Relaxed structures: Ga4Se3S

A uniaxial stress strained Ga4Se3S along [1-100]. Positive strain is tensile. Indices refer to the conventional cell of the ordered crystal (P63mc). The atoms and the rest of the lattice relaxed, so that the only stress is the imposed one.

Ga4Se3S (P63mc), relaxed in rev-vdW-DF2 (VASP):
{"group": "P6_3mc", "cell": {"a": 3.745, "c": 31.823}, "sites": [["Ga", "2a", 0, 0, 0.0723], ["Ga", "2a", 0, 0, 0.4952], ["Ga", "2b", "1/3", "2/3", 0.242], ["Ga", "2b", "1/3", "2/3", 0.319], ["S", "2b", "1/3", "2/3", 0.1046], ["Se", "2a", 0, 0, 0.2044], ["Se", "2a", 0, 0, 0.3567], ["Se", "2b", "1/3", "2/3", 0.9576]]}

Ga4Se3S (P63mc), -2.4% uniaxial strain along [1-100], relaxed in r2SCAN+D3(BJ) (VASP) (doubtful):
{"group": "Cmc2_1", "cell": {"a": 3.735, "b": 6.274, "c": 31.962}, "sites": [["Ga", "4a", 0, 0.0002, 0.0044], ["Ga", "4a", 0, 0.0012, 0.9283], ["Ga", "4a", 0, 0.336, 0.6815], ["Ga", "4a", 0, 0.336, 0.7574], ["S", "4a", 0, 0.3372, 0.8963], ["Se", "4a", 0, 0.0007, 0.1442], ["Se", "4a", 0, 0.0008, 0.2946], ["Se", "4a", 0, 0.3371, 0.0415]]}

Ga4Se3S (P63mc), -2.4% uniaxial strain along [1-100], relaxed in rev-vdW-DF2 (VASP):
{"group": "Cmc2_1", "cell": {"a": 3.767, "b": 6.331, "c": 31.953}, "sites": [["Ga", "4a", 0, 0.0009, 0.0046], ["Ga", "4a", 0, 0.0023, 0.9278], ["Ga", "4a", 0, 0.3356, 0.7578], ["Ga", "4a", 0, 0.3362, 0.6813], ["S", "4a", 0, 0.3382, 0.8952], ["Se", "4a", 0, 0.0005, 0.1432], ["Se", "4a", 0, 0.0012, 0.2958], ["Se", "4a", 0, 0.3378, 0.0426]]}

Ga4Se3S (P63mc), -1.2% uniaxial strain along [1-100], relaxed in r2SCAN+D3(BJ) (VASP) (doubtful):
{"group": "Cmc2_1", "cell": {"a": 3.723, "b": 6.351, "c": 31.888}, "sites": [["Ga", "4a", 0, 0.0012, 0.4282], ["Ga", "4a", 0, 0.0021, 0.5045], ["Ga", "4a", 0, 0.3357, 0.7575], ["Ga", "4a", 0, 0.3362, 0.6814], ["S", "4a", 0, 0.3335, 0.8963], ["Se", "4a", 0, 0.0007, 0.7946], ["Se", "4a", 0, 0.0012, 0.6443], ["Se", "4a", 0, 0.333, 0.0415]]}

Ga4Se3S (P63mc), -1.2% uniaxial strain along [1-100], relaxed in rev-vdW-DF2 (VASP):
{"group": "Cmc2_1", "cell": {"a": 3.756, "b": 6.408, "c": 31.91}, "sites": [["Ga", "4a", 0, 0.0001, 0.0046], ["Ga", "4a", 0, 0.0008, 0.9278], ["Ga", "4a", 0, 0.3341, 0.7579], ["Ga", "4a", 0, 0.3344, 0.6812], ["S", "4a", 0, 0.3353, 0.8953], ["Se", "4a", 0, 0.0005, 0.1433], ["Se", "4a", 0, 0.0009, 0.2957], ["Se", "4a", 0, 0.3351, 0.0425]]}

Ga4Se3S (P63mc), +1.2% uniaxial strain along [1-100], relaxed in r2SCAN+D3(BJ) (VASP) (doubtful):
{"group": "Cmc2_1", "cell": {"a": 3.7, "b": 6.505, "c": 31.778}, "sites": [["Ga", "4a", 0, 0.0004, 0.4274], ["Ga", "4a", 0, 0.0014, 0.504], ["Ga", "4a", 0, 0.3317, 0.1819], ["Ga", "4a", 0, 0.3323, 0.2583], ["S", "4a", 0, 0.3327, 0.396], ["Se", "4a", 0, 0.0002, 0.645], ["Se", "4a", 0, 0.0005, 0.295], ["Se", "4a", 0, 0.3331, 0.5407]]}

Ga4Se3S (P63mc), +1.2% uniaxial strain along [1-100], relaxed in rev-vdW-DF2 (VASP):
{"group": "Cmc2_1", "cell": {"a": 3.735, "b": 6.564, "c": 31.724}, "sites": [["Ga", "4a", 0, 0, 0.0049], ["Ga", "4a", 0, 0.0008, 0.9276], ["Ga", "4a", 0, 0.3328, 0.1809], ["Ga", "4a", 0, 0.3331, 0.2581], ["S", "4a", 0, 0.3316, 0.3954], ["Se", "4a", 0, 0.0009, 0.1433], ["Se", "4a", 0, 0.0013, 0.2956], ["Se", "4a", 0, 0.3317, 0.5425]]}

Ga4Se3S (P63mc), +2.4% uniaxial strain along [1-100], relaxed in r2SCAN+D3(BJ) (VASP):
{"group": "Cmc2_1", "cell": {"a": 3.693, "b": 6.582, "c": 31.629}, "sites": [["Ga", "4a", 0, 0.0045, 0.0046], ["Ga", "4a", 0, 0.0054, 0.9276], ["Ga", "4a", 0, 0.3322, 0.1813], ["Ga", "4a", 0, 0.3328, 0.2581], ["S", "4a", 0, 0.3261, 0.3963], ["Se", "4a", 0, 0.0016, 0.1446], ["Se", "4a", 0, 0.0022, 0.2947], ["Se", "4a", 0, 0.326, 0.5412]]}

Ga4Se3S (P63mc), +2.4% uniaxial strain along [1-100], relaxed in rev-vdW-DF2 (VASP):
{"group": "Cmc2_1", "cell": {"a": 3.728, "b": 6.642, "c": 31.657}, "sites": [["Ga", "4a", 0, 0.0019, 0.005], ["Ga", "4a", 0, 0.0032, 0.9275], ["Ga", "4a", 0, 0.3328, 0.1807], ["Ga", "4a", 0, 0.3333, 0.2582], ["S", "4a", 0, 0.3285, 0.3956], ["Se", "4a", 0, 0.002, 0.1433], ["Se", "4a", 0, 0.0027, 0.2955], ["Se", "4a", 0, 0.3286, 0.5424]]}

Ga4Se3S (P63mc), +2.4% uniaxial strain along [1-100], other dimensions held, relaxed in r2SCAN+D3(BJ) (VASP):
{"group": "Cmc2_1", "cell": {"a": 3.711, "b": 6.582, "c": 31.848}, "sites": [["Ga", "4a", 0, 0.0033, 0.0039], ["Ga", "4a", 0, 0.0038, 0.9274], ["Ga", "4a", 0, 0.3345, 0.2583], ["Ga", "4a", 0, 0.3345, 0.1819], ["S", "4a", 0, 0.328, 0.3964], ["Se", "4a", 0, 0.0033, 0.1455], ["Se", "4a", 0, 0.0034, 0.2945], ["Se", "4a", 0, 0.3277, 0.5402]]}

Ga4Se3S (P63mc), +2.4% uniaxial strain along [1-100], other dimensions held, relaxed in rev-vdW-DF2 (VASP):
{"group": "Cmc2_1", "cell": {"a": 3.745, "b": 6.642, "c": 31.822}, "sites": [["Ga", "4a", 0, 0.0009, 0.0049], ["Ga", "4a", 0, 0.002, 0.9277], ["Ga", "4a", 0, 0.3334, 0.1809], ["Ga", "4a", 0, 0.3339, 0.258], ["S", "4a", 0, 0.33, 0.396], ["Se", "4a", 0, 0.0022, 0.1437], ["Se", "4a", 0, 0.0028, 0.295], ["Se", "4a", 0, 0.3301, 0.542]]}
